Relaxed crystal structures

MnFeCoNi5 (Pmmm), relaxed in r2SCAN:
{"group": "Pmmm", "cell": {"a": 4.983, "b": 4.972, "c": 3.554}, "sites": [["Mn", "1a", 0, 0, 0], ["Fe", "1f", 0.5, 0.5, 0], ["Co", "1b", 0.5, 0, 0], ["Ni", "1e", 0, 0.5, 0], ["Ni", "4z", 0.2514, 0.2537, 0.5]]}
